Relaxed surfaces of CdPd5 (C2/m)

Miller indices refer to the conventional cell with roughly a = 4.8 Å, b = 8.4 Å, c = 9.3 Å, beta = 100.1°. A slab's termination, or an adsorbate's site, needn't be the most stable one. Unless it was free, the lattice is the bulk crystal's, which may come from another functional.

A (001) slab with H added as an adsorbate (Cd6HPd30), relaxed in RPBE with the first 18 atoms held:
37
Lattice="-7.4047 4.2814 0 -0.0108 -8.5627 0 0 0 21.3736" pbc="T T F"
Cd -6.995 -3.554 5.856
Cd -2.055 -3.554 5.856
Cd -4.519 0.728 5.856
Pd -2.059 -6.407 6.015
Pd -4.526 -4.981 6.015
Pd -4.524 -2.126 6.015
Pd -6.99 -0.7 6.015
Pd -2.05 -0.7 6.015
Pd -6.989 2.155 6.015
Pd -0.409 -6.408 8.293
Pd -2.876 -4.974 8.293
Pd -5.35 -3.551 8.293
Pd -0.41 -3.551 8.293
Pd -2.873 -2.127 8.293
Pd -5.34 -0.692 8.293
Pd -0.4 -0.692 8.293
Pd -2.874 0.73 8.293
Pd -5.338 2.155 8.293
Pd -1.24 -7.83 10.588
Pd -3.71 -6.397 10.611
Pd -6.172 -4.978 10.588
Pd -1.23 -4.975 10.592
Pd -3.705 -3.549 10.593
Pd -6.168 -2.12 10.588
Pd -1.227 -2.122 10.592
Pd -3.703 -0.701 10.611
Pd -6.16 0.732 10.594
Pd -2.037 -6.406 12.877
Pd -4.494 -4.962 12.913
Pd -4.49 -2.133 12.914
Pd -6.973 -0.693 12.871
Pd -2.03 -0.688 12.877
Pd -6.969 2.161 12.871
Cd -6.99 -3.547 13.005
Cd -2.01 -3.547 13.023
Cd -4.504 0.734 13.032
H -4.62 -3.547 13.906

A (001) slab with H added as an adsorbate (Cd6HPd30), relaxed in RPBE with the first 18 atoms held:
37
Lattice="-7.4047 4.2814 0 -0.0108 -8.5627 0 0 0 21.3736" pbc="T T F"
Cd -6.995 -3.554 5.856
Cd -2.055 -3.554 5.856
Cd -4.519 0.728 5.856
Pd -2.059 -6.407 6.015
Pd -4.526 -4.981 6.015
Pd -4.524 -2.126 6.015
Pd -6.99 -0.7 6.015
Pd -2.05 -0.7 6.015
Pd -6.989 2.155 6.015
Pd -0.409 -6.408 8.293
Pd -2.876 -4.974 8.293
Pd -5.35 -3.551 8.293
Pd -0.41 -3.551 8.293
Pd -2.873 -2.127 8.293
Pd -5.34 -0.692 8.293
Pd -0.4 -0.692 8.293
Pd -2.874 0.73 8.293
Pd -5.338 2.155 8.293
Pd -1.232 -7.832 10.596
Pd -3.705 -6.403 10.596
Pd -6.172 -4.973 10.592
Pd -1.229 -4.973 10.596
Pd -3.701 -3.544 10.594
Pd -6.161 -2.12 10.594
Pd -1.227 -2.124 10.592
Pd -3.697 -0.699 10.594
Pd -6.16 0.734 10.592
Pd -2.054 -6.4 12.879
Pd -4.512 -4.961 12.869
Pd -4.519 -2.12 12.933
Pd -6.981 -0.707 12.869
Pd -2.062 -0.69 12.869
Pd -6.983 2.162 12.869
Cd -6.993 -3.554 13.031
Cd -2.042 -3.545 13.031
Cd -4.52 0.742 13.031
H -4.519 -2.123 14.492
